Relaxed point defects in ZnGaAlS4 (I-4)

Each is one defect in a periodic cell, named by the atoms that it adds and removes. Nearby atoms may have rearranged, and its site needn't be the most stable one. Unless it was free, the lattice is the bulk crystal's, which may come from another functional.

Ga in place of one Zn atom (Al8Ga9S32Zn7, charge +1), loosely relaxed in r2SCAN:
56
Lattice="-10.6228 0 0 0 -10.6228 0 -5.3114 -5.3114 10.3831" pbc="T T T"
Al -2.668 -7.953 0.025
Al -7.954 -2.669 0.025
S -9.274 -9.296 1.31
S -3.935 -9.281 1.332
S -6.694 -6.675 1.328
S -1.369 -6.658 1.335
S -9.248 -3.963 1.34
S -3.93 -3.951 1.328
S -6.689 -1.339 1.329
S -1.346 -1.326 1.31
Ga -10.662 -7.965 2.635
Ga -5.312 -7.971 2.607
Ga -10.586 -2.659 2.635
Ga -5.311 -2.648 2.602
S -3.993 -11.884 3.846
S -6.634 -9.359 3.847
S -3.991 -6.578 3.841
S -6.628 -4.041 3.84
S -9.296 -11.876 3.86
S -11.956 -9.362 3.868
S -9.31 -6.598 3.851
S -11.937 -4.025 3.852
Zn -2.658 -13.257 5.183
Al -10.624 -10.622 5.205
Al -5.311 -10.621 5.187
Zn -7.965 -7.984 5.185
Zn -2.675 -7.961 5.19
Al -10.622 -5.312 5.183
Al -5.31 -5.312 5.169
Zn -7.951 -2.653 5.176
S -11.901 -11.931 6.536
S -6.588 -11.932 6.526
S -9.344 -9.314 6.534
S -4.038 -9.31 6.53
S -11.911 -6.611 6.528
S -6.578 -6.629 6.514
S -9.325 -4.012 6.518
S -4.046 -3.988 6.51
Ga -13.283 -10.619 7.791
Ga -7.962 -10.621 7.791
Ga -7.974 -5.351 7.762
Ga -13.277 -5.273 7.756
S -11.964 -14.553 9.039
S -14.607 -12.007 9.042
S -9.274 -12.014 9.048
S -11.972 -9.225 9.046
S -6.641 -9.232 9.043
S -9.287 -6.695 9.043
S -6.629 -14.578 9.068
S -14.618 -6.663 9.071
Al -13.268 -13.264 10.347
Ga -5.313 -15.932 10.381
Zn -10.625 -10.622 10.375
Zn -5.31 -10.618 10.376
Al -7.978 -7.981 10.351
Zn -10.623 -5.309 10.374

Ga in place of one Zn atom (Al8Ga9S32Zn7, charge -1), relaxed in r2SCAN:
56
Lattice="-10.6228 0 0 0 -10.6228 0 -5.3114 -5.3114 10.3831" pbc="T T T"
Al -2.581 -8.02 -0.001
Al -7.967 -7.87 0.003
Al -2.76 -2.692 0.027
Ga -10.208 -0.457 0.43
S -3.954 -9.259 1.326
S -6.66 -6.6 1.328
S -1.404 -6.608 1.33
S -4.009 -4.036 1.326
S -9.303 -3.913 1.257
S -6.732 -1.35 1.261
S -9.11 -9.016 1.488
S -1.726 -1.452 1.532
Ga -5.371 -2.674 2.54
Ga -5.319 -7.945 2.591
Ga -10.595 -7.816 2.625
Ga -10.719 -2.651 2.552
S -9.355 -11.908 3.824
S -4.072 -11.917 3.828
S -11.911 -9.262 3.836
S -6.629 -9.323 3.861
S -4.013 -6.567 3.869
S -9.261 -6.48 3.895
S -11.911 -4.069 3.899
S -6.661 -4.022 3.86
Al -10.635 -10.6 5.142
Zn -2.677 -2.655 5.126
Zn -7.997 -13.256 5.19
Al -5.335 -10.633 5.17
Zn -13.26 -7.919 5.205
Zn -7.975 -7.936 5.187
Al -5.328 -5.286 5.19
Al -10.549 -5.244 5.249
S -11.914 -11.922 6.463
S -6.602 -11.927 6.523
S -9.349 -9.321 6.498
S -4.025 -9.344 6.462
S -11.823 -6.591 6.5
S -6.596 -6.596 6.523
S -4.031 -3.977 6.497
S -9.289 -3.96 6.615
Ga -13.264 -5.318 7.725
Ga -13.275 -10.619 7.751
Ga -7.978 -10.622 7.782
Ga -7.892 -5.287 7.888
S -14.503 -6.92 8.643
S -9.227 -12.054 9.037
S -14.609 -11.978 9.012
S -11.945 -9.294 9.029
S -6.707 -9.21 9.047
S -9.312 -6.688 9.032
S -12.029 -14.545 9.059
S -6.538 -14.701 9.236
Zn -10.605 -10.685 10.333
Zn -5.342 -10.61 10.343
Al -13.322 -7.943 10.257
Zn -10.637 -15.914 10.358

Ga in place of one Al atom (Al7Ga9S32Zn8, charge -2), loosely relaxed in r2SCAN:
56
Lattice="-10.6228 0 0 0 -10.6228 0 -5.3114 -5.3114 10.3831" pbc="T T T"
Zn -0.021 -10.616 0.026
Al -8.012 -7.954 0.003
Al -2.677 -7.934 0.008
Al -8.009 -2.684 0.017
Zn -0.075 -5.401 0.073
S -9.272 -9.254 1.337
S -3.949 -9.253 1.332
S -6.691 -6.647 1.307
S -9.262 -4.071 1.282
S -3.946 -3.965 1.281
S -6.622 -1.382 1.251
S -1.403 -1.361 1.322
S -1.425 -6.715 1.425
Ga -10.582 -2.684 2.53
Ga -5.32 -7.94 2.595
Ga -5.312 -2.675 2.581
Ga -10.687 -8.073 2.719
S -9.051 -11.968 3.326
S -4.031 -11.875 3.824
S -6.656 -9.302 3.845
S -9.341 -6.568 3.843
S -3.972 -6.627 3.877
S -11.938 -3.962 3.879
S -6.593 -4.041 3.865
S -11.79 -9.489 4.027
Zn -8.083 -13.143 5.047
Zn -2.723 -13.221 5.221
Al -5.337 -10.594 5.161
Zn -13.186 -8.093 5.161
Zn -7.981 -7.907 5.227
Al -10.639 -5.287 5.175
Al -5.277 -5.314 5.169
Ga -10.111 -11.07 5.565
S -6.635 -11.882 6.464
S -4.096 -9.28 6.511
S -11.915 -6.59 6.516
S -6.55 -6.573 6.523
S -9.33 -3.968 6.466
S -4.059 -4.018 6.531
S -12.134 -12.048 6.705
S -9.266 -8.97 6.751
Ga -7.975 -10.502 7.732
Ga -7.954 -5.265 7.745
Ga -13.437 -10.673 7.797
Ga -13.288 -5.304 7.796
S -9.252 -11.955 9.029
S -12.066 -9.269 9.018
S -9.249 -6.631 9.044
S -11.993 -14.556 9.082
S -6.672 -14.528 9.067
S -14.717 -12.052 9.101
S -6.608 -9.266 9.108
S -14.607 -6.68 9.071
Zn -10.653 -10.608 10.313
Al -7.957 -7.961 10.349
Zn -10.595 -15.919 10.364

Ga in place of one Al atom (Al7Ga9S32Zn8, charge -1, atomic moments summing to 0.6 μB), loosely relaxed in r2SCAN:
56
Lattice="-10.6228 0 0 0 -10.6228 0 -5.3114 -5.3114 10.3831" pbc="T T T"
Zn -0.015 -10.623 0.022
Al -7.988 -7.972 0.005
Zn -0.024 -5.372 0.024
Zn -5.313 -0.014 0.015
S -9.263 -9.266 1.348
S -3.947 -9.263 1.331
S -6.69 -6.658 1.318
S -9.236 -4.041 1.3
S -3.947 -3.963 1.308
S -6.69 -1.38 1.314
S -1.376 -1.372 1.34
S -1.418 -6.675 1.36
Ga -10.658 -7.983 2.637
Ga -5.313 -7.952 2.599
Ga -10.575 -2.693 2.562
Ga -5.316 -2.669 2.596
S -9.2 -11.948 3.666
S -4.017 -11.894 3.846
S -11.919 -9.378 3.881
S -6.638 -9.322 3.858
S -9.321 -6.575 3.856
S -3.988 -6.591 3.861
S -6.609 -4.058 3.86
S -11.933 -4.011 3.863
Zn -7.994 -2.646 5.123
Zn -2.673 -13.253 5.21
Al -5.328 -10.616 5.177
Zn -13.256 -8.006 5.17
Zn -7.946 -7.918 5.217
Al -10.631 -5.302 5.184
Al -5.286 -5.312 5.193
Ga -10.467 -10.679 5.282
S -6.633 -11.903 6.496
S -4.055 -9.315 6.514
S -11.914 -6.61 6.517
S -6.553 -6.591 6.542
S -9.336 -3.997 6.506
S -4.038 -4.005 6.53
S -11.984 -11.992 6.598
S -9.28 -9.099 6.661
Ga -13.351 -10.682 7.784
Ga -7.965 -10.546 7.779
Ga -13.284 -5.308 7.795
Ga -7.967 -5.304 7.783
S -9.269 -11.977 9.027
S -12.017 -9.269 9.022
S -11.976 -14.565 9.073
S -6.665 -14.549 9.062
S -14.652 -12.053 9.069
S -6.618 -9.247 9.082
S -14.601 -6.685 9.064
S -9.272 -6.676 9.061
Zn -10.64 -10.618 10.344
Al -7.987 -13.268 10.377
Al -13.3 -7.999 10.378
Al -7.957 -7.969 10.374

Al in place of one S atom (Al9Ga8S31Zn8, charge +1), loosely relaxed in r2SCAN:
56
Lattice="-10.6228 0 0 0 -10.6228 0 -5.3114 -5.3114 10.3831" pbc="T T T"
Al -2.563 -2.71 0.044
Zn -5.215 -5.462 0.065
Zn -10.533 -5.305 0.08
S -3.894 -9.361 1.261
S -9.223 -9.333 1.294
S -6.691 -6.713 1.347
S -1.353 -6.692 1.289
S -3.933 -3.97 1.338
S -6.636 -1.346 1.292
S -9.136 -3.919 1.393
S -1.367 -1.322 1.359
Ga -10.666 -8.059 2.519
Ga -5.258 -8.042 2.527
Ga -5.309 -2.665 2.614
Ga -10.553 -2.567 2.65
S -12.097 -9.391 3.671
S -6.613 -9.404 3.791
S -9.366 -6.652 3.81
S -4.009 -6.599 3.8
S -11.897 -4.039 3.811
S -4.039 -11.903 3.899
S -6.645 -3.976 3.924
S -9.365 -11.744 3.969
Zn -7.687 -7.717 4.848
Zn -2.676 -8.011 5.091
Al -10.6 -5.305 5.143
Zn -2.644 -2.68 5.147
Al -10.808 -10.401 5.235
Al -5.283 -5.301 5.15
Zn -7.979 -13.13 5.252
Al -5.351 -10.63 5.251
S -11.907 -11.977 6.494
S -4.006 -9.312 6.52
S -11.838 -6.706 6.482
S -6.534 -6.669 6.496
S -3.977 -4.057 6.502
S -9.327 -4.036 6.492
S -6.754 -11.713 6.613
Al -10.162 -8.842 7.321
Ga -13.312 -10.725 7.719
Ga -7.944 -5.341 7.715
Ga -13.24 -5.352 7.783
Ga -8.14 -10.288 7.941
S -9.267 -6.856 8.92
S -11.927 -14.575 8.994
S -6.637 -14.636 9.003
S -11.873 -9.346 8.996
S -14.538 -6.754 9.01
S -9.253 -12.059 9.056
S -14.581 -12.018 9.071
S -6.495 -9.212 9.17
Al -7.931 -13.318 10.327
Zn -15.91 -5.375 10.348
Zn -10.609 -5.342 10.305
Al -13.257 -13.325 10.354
Al -13.221 -7.958 10.376

Al in place of one S atom (Al9Ga8S31Zn8, charge +3), loosely relaxed in r2SCAN:
56
Lattice="-10.6228 0 0 0 -10.6228 0 -5.3114 -5.3114 10.3831" pbc="T T T"
Al -7.956 -2.637 0.043
Zn -5.351 -10.576 0.079
Zn -5.218 -5.431 0.103
Al -2.581 -2.716 0.101
S -9.198 -9.325 1.281
S -3.846 -9.301 1.284
S -1.362 -6.666 1.266
S -9.187 -4.063 1.269
S -6.681 -6.685 1.36
S -3.926 -3.981 1.382
S -6.662 -1.366 1.359
S -1.34 -1.355 1.375
Ga -10.587 -7.993 2.456
Ga -5.222 -7.998 2.536
Ga -10.577 -2.775 2.514
Ga -5.292 -2.667 2.655
S -9.287 -11.939 3.754
S -6.596 -9.367 3.769
S -11.941 -9.292 3.804
S -9.321 -6.613 3.79
S -3.949 -6.591 3.831
S -11.91 -4.1 3.84
S -4.018 -11.906 3.95
S -6.606 -4.02 3.941
Al -10.967 -10.975 4.771
Zn -7.626 -7.657 4.82
Al -10.549 -5.325 5.148
Zn -7.964 -13.237 5.238
Al -5.371 -10.604 5.229
Zn -2.712 -8.017 5.157
Al -5.238 -5.32 5.189
Zn -2.651 -2.737 5.17
S -11.833 -11.989 6.515
S -6.884 -11.646 6.533
S -4.026 -9.31 6.542
S -6.515 -6.673 6.528
S -3.908 -4.106 6.545
S -9.343 -4.028 6.525
S -11.743 -6.792 6.551
Ga -13.309 -10.701 7.7
Al -10.242 -8.329 7.736
Ga -7.889 -5.288 7.703
Ga -8.303 -10.273 7.781
Ga -13.21 -5.373 7.884
S -11.889 -14.565 9.021
S -6.615 -14.588 9
S -14.561 -12.045 8.998
S -9.316 -11.982 9.001
S -11.913 -9.306 9.049
S -6.678 -9.197 9.04
S -14.561 -6.764 9.028
S -9.242 -6.705 9.082
Al -7.946 -13.259 10.281
Zn -5.327 -10.654 10.276
Al -13.235 -13.295 10.353
Zn -5.295 -5.35 10.352

Al in place of one S atom (Al9Ga8S31Zn8, charge +5), loosely relaxed in r2SCAN:
56
Lattice="-10.6228 0 0 0 -10.6228 0 -5.3114 -5.3114 10.3831" pbc="T T T"
Al -2.614 -8.058 0.014
Zn -10.595 -0.032 0.001
Zn -5.383 -10.49 0.098
Zn -5.139 -5.448 0.106
Al -2.57 -2.799 0.074
Al -8.035 -2.632 0.088
S -9.188 -9.315 1.302
S -6.652 -6.668 1.325
S -1.351 -6.667 1.276
S -9.165 -4.082 1.349
S -6.639 -1.379 1.298
S -1.35 -1.401 1.316
S -3.865 -9.35 1.366
S -3.886 -4.021 1.373
Ga -10.574 -7.984 2.483
Ga -10.6 -2.777 2.52
Ga -5.251 -7.989 2.556
Ga -5.278 -2.678 2.614
S -9.297 -11.922 3.726
S -3.954 -11.899 3.837
S -6.621 -9.387 3.771
S -11.947 -9.263 3.818
S -9.322 -6.614 3.829
S -3.956 -6.568 3.806
S -11.946 -4.093 3.827
S -6.615 -4.062 3.83
Al -11.029 -11.011 4.713
Zn -7.588 -7.632 4.805
Al -5.289 -10.615 5.134
Zn -2.805 -8.058 5.098
Al -10.532 -5.253 5.112
Zn -8.002 -2.694 5.108
Al -5.254 -5.293 5.152
Zn -2.672 -2.72 5.157
S -6.601 -11.958 6.414
S -11.822 -11.996 6.509
S -4.071 -9.305 6.536
S -6.492 -6.653 6.519
S -11.954 -6.587 6.484
S -9.358 -3.975 6.524
S -4.044 -3.974 6.528
Ga -13.346 -10.734 7.617
Ga -7.837 -5.212 7.621
Ga -13.397 -5.21 7.895
Ga -7.559 -10.988 8.125
Al -10.939 -7.597 8.148
S -6.608 -14.592 9.031
S -11.919 -14.534 8.999
S -9.257 -12.093 9.011
S -14.549 -12.03 9.001
S -6.563 -9.224 8.991
S -14.595 -6.753 9.028
S -11.949 -9.316 9.068
S -9.186 -6.676 9.063
Al -13.24 -13.283 10.368
Zn -15.848 -10.668 10.363

Al in place of one S atom (Al9Ga8S31Zn8, charge -1), loosely relaxed in r2SCAN:
56
Lattice="-10.6228 0 0 0 -10.6228 0 -5.3114 -5.3114 10.3831" pbc="T T T"
Al -7.952 -8.014 0
Zn -5.265 -5.397 0.03
Al -2.576 -2.7 0.042
Al -2.664 -8.03 0.053
Zn -10.573 -5.335 0.107
S -9.228 -9.324 1.325
S -6.698 -6.696 1.341
S -1.374 -6.703 1.346
S -6.686 -1.338 1.298
S -3.964 -9.363 1.355
S -9.163 -3.911 1.364
S -3.947 -3.949 1.352
S -1.364 -1.323 1.358
Ga -10.62 -8.005 2.598
Ga -5.349 -8.027 2.621
Ga -10.57 -2.594 2.632
Ga -5.335 -2.635 2.6
S -12.059 -9.378 3.708
S -9.299 -6.491 3.671
S -4.023 -6.583 3.819
S -11.914 -4.017 3.826
S -4.077 -11.871 3.886
S -6.639 -3.97 3.903
S -9.388 -11.818 3.972
S -6.684 -9.272 3.954
Zn -2.678 -8.003 5.103
Al -10.573 -5.328 5.102
Zn -2.697 -2.667 5.121
Al -5.288 -5.27 5.167
Zn -7.994 -13.18 5.266
Al -5.401 -10.599 5.252
Al -10.826 -10.519 5.29
Zn -8.082 -7.792 5.317
S -11.845 -6.683 6.445
S -11.992 -12.046 6.516
S -4.015 -9.321 6.524
S -6.455 -6.57 6.534
S -9.334 -4.055 6.509
S -3.986 -4.015 6.508
S -6.683 -11.829 6.615
Al -9.642 -8.874 6.77
Ga -13.232 -5.346 7.741
Ga -7.906 -5.34 7.745
Ga -13.299 -10.695 7.765
Ga -8.134 -10.428 7.897
S -11.946 -14.595 9.027
S -11.92 -9.313 9.015
S -9.219 -6.782 9
S -14.54 -6.715 9.011
S -6.664 -14.595 9.076
S -9.264 -12.092 9.14
S -14.587 -12.02 9.1
S -6.542 -9.27 9.192
Al -13.233 -7.982 10.347
Zn -10.593 -5.357 10.337
Zn -15.909 -5.35 10.361

Al in place of one S atom (Al9Ga8S31Zn8, charge +2, atomic moments summing to 0.5 μB), loosely relaxed in r2SCAN:
56
Lattice="-10.6228 0 0 0 -10.6228 0 -5.3114 -5.3114 10.3831" pbc="T T T"
Zn -10.579 -5.314 0.026
Al -7.938 -2.629 0.019
Zn -5.223 -5.431 0.091
Al -2.578 -2.718 0.062
S -9.217 -9.333 1.288
S -3.87 -9.35 1.251
S -6.685 -6.709 1.347
S -1.366 -6.691 1.284
S -6.644 -1.348 1.318
S -3.926 -3.973 1.363
S -9.187 -3.933 1.36
S -1.38 -1.319 1.355
Ga -10.644 -8.046 2.502
Ga -5.238 -8.037 2.515
Ga -5.3 -2.66 2.632
Ga -10.581 -2.588 2.631
S -12.012 -9.383 3.748
S -6.605 -9.391 3.775
S -9.349 -6.644 3.798
S -3.981 -6.608 3.801
S -11.904 -4.041 3.83
S -4.02 -11.896 3.908
S -9.331 -11.785 3.944
S -6.623 -4.007 3.917
Zn -7.632 -7.669 4.814
Zn -2.693 -8.034 5.098
Al -10.579 -5.311 5.131
Zn -7.973 -13.2 5.228
Al -5.347 -10.616 5.228
Al -10.76 -10.526 5.221
Al -5.25 -5.307 5.158
Zn -13.257 -2.672 5.162
S -11.883 -11.975 6.539
S -4.019 -9.31 6.529
S -11.8 -6.752 6.493
S -6.513 -6.667 6.503
S -3.935 -4.076 6.511
S -9.343 -4.036 6.502
S -6.775 -11.724 6.567
Al -10.26 -8.607 7.43
Ga -13.325 -10.714 7.727
Ga -7.939 -5.338 7.696
Ga -13.234 -5.376 7.818
Ga -8.158 -10.364 7.865
S -9.274 -6.848 8.943
S -11.921 -14.582 8.999
S -6.643 -14.635 8.988
S -9.29 -12.025 9.036
S -11.896 -9.322 9.02
S -14.561 -6.76 9.015
S -14.588 -12.025 9.056
S -6.581 -9.217 9.101
Al -7.932 -13.302 10.301
Zn -5.297 -5.362 10.35
Zn -10.629 -5.327 10.347
Al -13.253 -13.318 10.352

Al in place of one S atom (Al9Ga8S31Zn8, charge +4, atomic moments summing to 0.4 μB), loosely relaxed in r2SCAN:
56
Lattice="-10.6228 0 0 0 -10.6228 0 -5.3114 -5.3114 10.3831" pbc="T T T"
Al -2.629 -8.048 0.019
Zn -10.541 -5.33 0.023
Al -7.973 -2.597 0.045
Zn -5.381 -10.562 0.05
Zn -5.212 -5.405 0.083
Al -2.602 -2.738 0.059
S -9.203 -9.319 1.298
S -3.897 -9.349 1.346
S -6.68 -6.67 1.325
S -1.361 -6.669 1.293
S -9.156 -4.009 1.334
S -1.362 -1.361 1.318
S -6.658 -1.348 1.349
S -3.905 -4.001 1.353
Ga -10.584 -7.993 2.493
Ga -5.28 -7.993 2.549
Ga -10.6 -2.717 2.526
Ga -5.284 -2.666 2.618
S -9.288 -11.898 3.777
S -6.634 -9.378 3.802
S -11.961 -9.293 3.809
S -9.326 -6.606 3.818
S -3.984 -6.577 3.804
S -11.937 -4.062 3.811
S -6.611 -4.055 3.849
S -3.961 -11.898 3.857
Al -10.95 -10.925 4.835
Zn -7.648 -7.662 4.871
Zn -2.762 -8.011 5.109
Al -10.57 -5.267 5.112
Zn -8.002 -2.707 5.138
Al -5.286 -10.607 5.154
Al -5.259 -5.296 5.168
Zn -2.663 -2.713 5.163
S -6.623 -11.931 6.435
S -11.843 -11.987 6.538
S -4.037 -9.306 6.53
S -11.916 -6.618 6.484
S -6.516 -6.642 6.536
S -9.366 -4.001 6.521
S -4.002 -4.012 6.534
Ga -13.322 -10.697 7.699
Al -10.548 -8.05 7.661
Ga -7.901 -5.261 7.689
Ga -13.324 -5.27 7.882
Ga -7.617 -10.927 8.115
S -6.635 -14.585 9.027
S -11.919 -14.536 9.008
S -9.273 -12.07 9.032
S -14.576 -12.016 9.026
S -11.929 -9.279 9.043
S -6.576 -9.21 9.022
S -14.591 -6.744 9.022
S -9.264 -6.712 9.04
Al -13.254 -13.29 10.361
Zn -15.915 -5.338 10.359

Al in place of one Zn atom (Al9Ga8S32Zn7, charge +1), relaxed in r2SCAN:
56
Lattice="-10.6228 0 0 0 -10.6228 0 -5.3114 -5.3114 10.3831" pbc="T T T"
Al 0.001 -10.619 -0.001
Al -2.665 -7.953 0.025
Al -7.957 -2.669 0.024
S -9.297 -9.292 1.292
S -3.935 -9.279 1.331
S -6.696 -6.677 1.329
S -1.373 -6.653 1.337
S -9.245 -3.967 1.343
S -3.928 -3.949 1.328
S -6.689 -1.34 1.328
S -1.322 -1.327 1.29
Ga -10.668 -7.963 2.638
Ga -5.313 -7.973 2.608
Ga -10.583 -2.663 2.638
Ga -5.31 -2.647 2.602
S -3.992 -11.882 3.844
S -6.634 -9.362 3.846
S -3.992 -6.579 3.841
S -6.628 -4.041 3.839
S -9.295 -11.876 3.861
S -11.96 -9.362 3.869
S -9.312 -6.6 3.852
S -11.937 -4.027 3.851
Zn -2.656 -13.254 5.18
Al -10.625 -10.622 5.204
Al -5.311 -10.622 5.188
Zn -7.965 -7.988 5.184
Zn -2.678 -7.961 5.193
Al -10.622 -5.312 5.184
Al -5.31 -5.312 5.168
Zn -7.948 -2.654 5.177
S -11.9 -11.929 6.538
S -6.586 -11.934 6.528
S -9.344 -9.316 6.534
S -4.042 -9.308 6.533
S -11.914 -6.609 6.529
S -6.578 -6.63 6.513
S -9.323 -4.013 6.519
S -4.046 -3.986 6.507
Ga -13.284 -10.616 7.79
Ga -7.962 -10.624 7.791
Ga -7.975 -5.356 7.762
Ga -13.275 -5.267 7.754
S -11.96 -14.548 9.037
S -14.606 -12.006 9.041
S -9.274 -12.016 9.048
S -11.973 -9.224 9.046
S -6.642 -9.234 9.042
S -9.291 -6.701 9.04
S -6.628 -14.601 9.087
S -14.618 -6.639 9.09
Al -13.268 -13.265 10.346
Al -7.977 -7.979 10.35
Zn -10.625 -10.622 10.376
Zn -5.31 -10.618 10.376
Zn -10.623 -5.309 10.373
